Relaxed structures: NiCr2Te4

One point defect at a time was put into NiCr2Te4: Cr-on-Ni antisite; Cr-on-Te antisite. The perfect cell has 28 atoms. Its lattice was held, and the atoms relaxed.

NiCr2Te4 (I41/amd), spin-polarized, relaxed in r2SCAN (doubtful):
{"group": "I4_1/amd", "origin": 2, "cell": {"a": 7.842, "c": 11.09}, "sites": [["Cr", "8d", 0, 0, 0.5], ["Ni", "4a", 0, 0.25, 0.875], ["Te", "16h", 0, 0.0081, 0.2543]]}

A neutral Cr-on-Ni antisite in NiCr2Te4 (I41/amd), 28-atom cell, spin-polarized, relaxed in PBEsol:
{"group": "P-4m2", "cell": {"a": 7.686, "c": 10.869}, "sites": [["Cr", "1a", 0, 0, 0], ["Cr", "4j", 0, 0.2488, 0.3797], ["Cr", "4k", 0.258, 0.5, 0.1251], ["Ni", "1c", 0.5, 0.5, 0.5], ["Ni", "2g", 0, 0.5, 0.7505], ["Te", "4j", 0, 0.2426, 0.6223], ["Te", "4j", 0, 0.2691, 0.1367], ["Te", "4k", 0.2421, 0.5, 0.3726], ["Te", "4k", 0.2554, 0.5, 0.8794]]}

A neutral Cr-on-Ni antisite in NiCr2Te4 (I41/amd), 28-atom cell, spin-polarized, relaxed in r2SCAN (doubtful):
{"group": "P-4m2", "cell": {"a": 7.842, "c": 11.09}, "sites": [["Cr", "1a", 0, 0, 0], ["Cr", "4j", 0, 0.2508, 0.3786], ["Cr", "4k", 0.255, 0.5, 0.1266], ["Ni", "1c", 0.5, 0.5, 0.5], ["Ni", "2g", 0, 0.5, 0.7506], ["Te", "4j", 0, 0.2418, 0.6219], ["Te", "4j", 0, 0.2686, 0.1367], ["Te", "4k", 0.2427, 0.5, 0.3731], ["Te", "4k", 0.2564, 0.5, 0.8801]]}

A neutral Cr-on-Te antisite in NiCr2Te4 (I41/amd), 28-atom cell, spin-polarized, relaxed in PBEsol:
28
Lattice="0 5.4346 5.4346 0 5.4346 -5.4346 -10.8694 0 0" pbc="T T T"
Te -4.009 4.06 -4.011
Cr -1.347 4.075 -4.006
Ni -8.182 2.725 -2.709
Te -4.009 1.423 -1.375
Cr -1.347 1.428 -1.359
Te -1.416 4.062 -1.373
Te -9.503 6.872 -1.396
Te -6.78 4.13 -1.305
Cr -4.099 4.098 -1.336
Cr -6.812 6.811 -1.341
Te -4.137 6.775 -1.248
Ni -5.4 0.031 0.031
Ni -0.002 5.45 0.016
Te -1.26 1.284 1.284
Te -4.137 4.187 1.34
Te -6.759 6.767 1.332
Te -9.571 9.545 1.274
Cr -9.476 1.364 1.364
Te -6.827 1.415 1.415
Te -9.503 4.038 1.437
Cr -6.812 4.093 1.376
Cr -4.075 6.839 1.405
Te -1.397 6.851 1.416
Ni -2.868 2.549 2.549
Cr -1.332 3.849 3.849
Te -6.751 4.049 4.049
Cr -9.35 4.082 4.082
Te -9.571 6.709 4.11
